Monoclinic BeCd4Se2S3 from first principles

This crystal was built from BeCd4Se5 (I-4; itself a constructed crystal) by replacing 60% of the Se by S in an ordered pattern.

r2SCAN: meta-GGA DFT (VASP), gave the structure
HSE06: hybrid DFT (VASP), at the r2SCAN geometry
PBEsol: plane-wave DFT (VASP), relaxed for itself

Computing times, on virtual CPUs of a shared Intel Xeon server
Method | k-points | One run
r2SCAN (VASP) | 5×5×5 | not given
PBEsol (VASP) | 5×5×5 | not given
GLLB-SC (GPAW) | 5×5×5 | 3.2 min on 4 CPUs
mTASK (VASP) | 5×5×5 | not given
N12-SX (VASP) | 3×3×3 | not given
HSE06 (VASP) | 3×3×3 | not given
One run is the wall time to compute the 10-atom cell from scratch, at fixed geometry with those k-points, plus any analysis of its bands, orbitals and charges, which differs between methods.

The formation energy's elemental references include the S8 molecule.

data_BeCd4Se2S3
_symmetry_space_group_name_H-M 'C2'
_symmetry_Int_Tables_number 5
_cell_length_a 12.749
_cell_length_b 5.814
_cell_length_c 9.062
_cell_angle_alpha 90
_cell_angle_beta 134.35
_cell_angle_gamma 90
loop_
_atom_site_label
_atom_site_fract_x
_atom_site_fract_y
_atom_site_fract_z
Be1 0 0.0215 0
S1 0 0.7494 0.5
S2 0.0867 0.2169 0.9082
Se1 0.1814 0.7874 0.2633
Cd1 0.0964 0.4973 0.387
Cd2 0.2954 0.488 0.1873

Be has 2 S at 2.12 and 2 Se at 2.28 Å.

Property | r2SCAN | HSE06 | PBEsol
Band gap (eV) | 1.72 | 2.25 | 1.20
Formation energy (eV/atom) | −0.820 | n/a | −0.650
Volume per atom (Å³) | 24.02 | n/a | 23.43
Bulk modulus (GPa) | 62 | n/a | 63
Harmonic-mean electron mass (m_e) | 0.162 | n/a | 0.128
Harmonic-mean hole mass (m_e) | 0.35 | n/a | 0.28

In r2SCAN the gap is direct; the valence edge is mainly Se p and S p; the conduction edge is mainly Cd s and S s. mTASK in the program VASP disagrees on the band gap, giving 2.99 eV.

At 0 K, PBEsol finds no imaginary vibration at the zone centre. Its r2SCAN energy of mixing from BeCd4Se5 and BeCd4S5 in the I-4 structure is +4 meV/atom.